Relaxed crystal structures

AgAlTeS (Cc), relaxed in HSEsol:
{"group": "Cc", "cell": {"a": 8.456, "b": 8.462, "c": 6.842, "beta": 125.59}, "sites": [["Ag", "4a", 0, 0.1471, 0], ["Al", "4a", 0.0387, 0.392, 0.4986], ["Te", "4a", 0.1629, 0.1343, 0.7485], ["S", "4a", 0.134, 0.3972, 0.2498]]}

BaYAgSe3 (Cmcm), relaxed in HSEsol:
{"group": "Cmcm", "cell": {"a": 4.22, "b": 14.024, "c": 10.599}, "sites": [["Ag", "4c", 0, 0.4695, 0.25], ["Ba", "4c", 0, 0.7505, 0.25], ["Y", "4a", 0, 0, 0], ["Se", "4c", 0, 0.0794, 0.25], ["Se", "8f", 0, 0.3633, 0.05]]}

Ag2ZnSnS4 (I-42m), relaxed in HSEsol:
{"group": "I-42m", "cell": {"a": 5.46, "c": 11.982}, "sites": [["Ag", "4d", 0, 0.5, 0.25], ["Zn", "2a", 0, 0, 0], ["Sn", "2b", 0, 0, 0.5], ["S", "8i", 0.2454, 0.2454, 0.1151]]}

KAg2AsO4 (I-42m), relaxed in HSEsol:
{"group": "I-42m", "cell": {"a": 5.85, "c": 7.002}, "sites": [["K", "2a", 0, 0, 0], ["Ag", "4d", 0, 0.5, 0.25], ["As", "2b", 0, 0, 0.5], ["O", "8i", 0.1676, 0.1676, 0.6373]]}

HoAgTe2 (P-421m), relaxed in HSEsol:
{"group": "P-42_1m", "cell": {"a": 6.985, "c": 4.629}, "sites": [["Ag", "2a", 0, 0, 0], ["Ho", "2c", 0, 0.5, 0.194], ["Te", "4e", 0.202, 0.702, 0.709]]}

AgGaS2 (I-42d), relaxed in HSEsol:
{"group": "I-42d", "cell": {"a": 5.68, "c": 10.393}, "sites": [["Ag", "4a", 0, 0, 0], ["Ga", "4b", 0, 0, 0.5], ["S", "8d", 0.2874, 0.25, 0.125]]}

SmAgO2 (R-3m), relaxed in HSEsol:
{"group": "R-3m", "cell": {"a": 3.607, "c": 18.399}, "sites": [["Ag", "3a", 0, 0, 0], ["Sm", "3b", 0, 0, 0.5], ["O", "6c", 0, 0, 0.11]]}

YAgO2 (P63/mmc), relaxed in HSEsol:
{"group": "P6_3/mmc", "cell": {"a": 3.478, "c": 12.253}, "sites": [["Ag", "2c", "1/3", "2/3", 0.25], ["Y", "2a", 0, 0, 0], ["O", "4f", "1/3", "2/3", 0.0842]]}
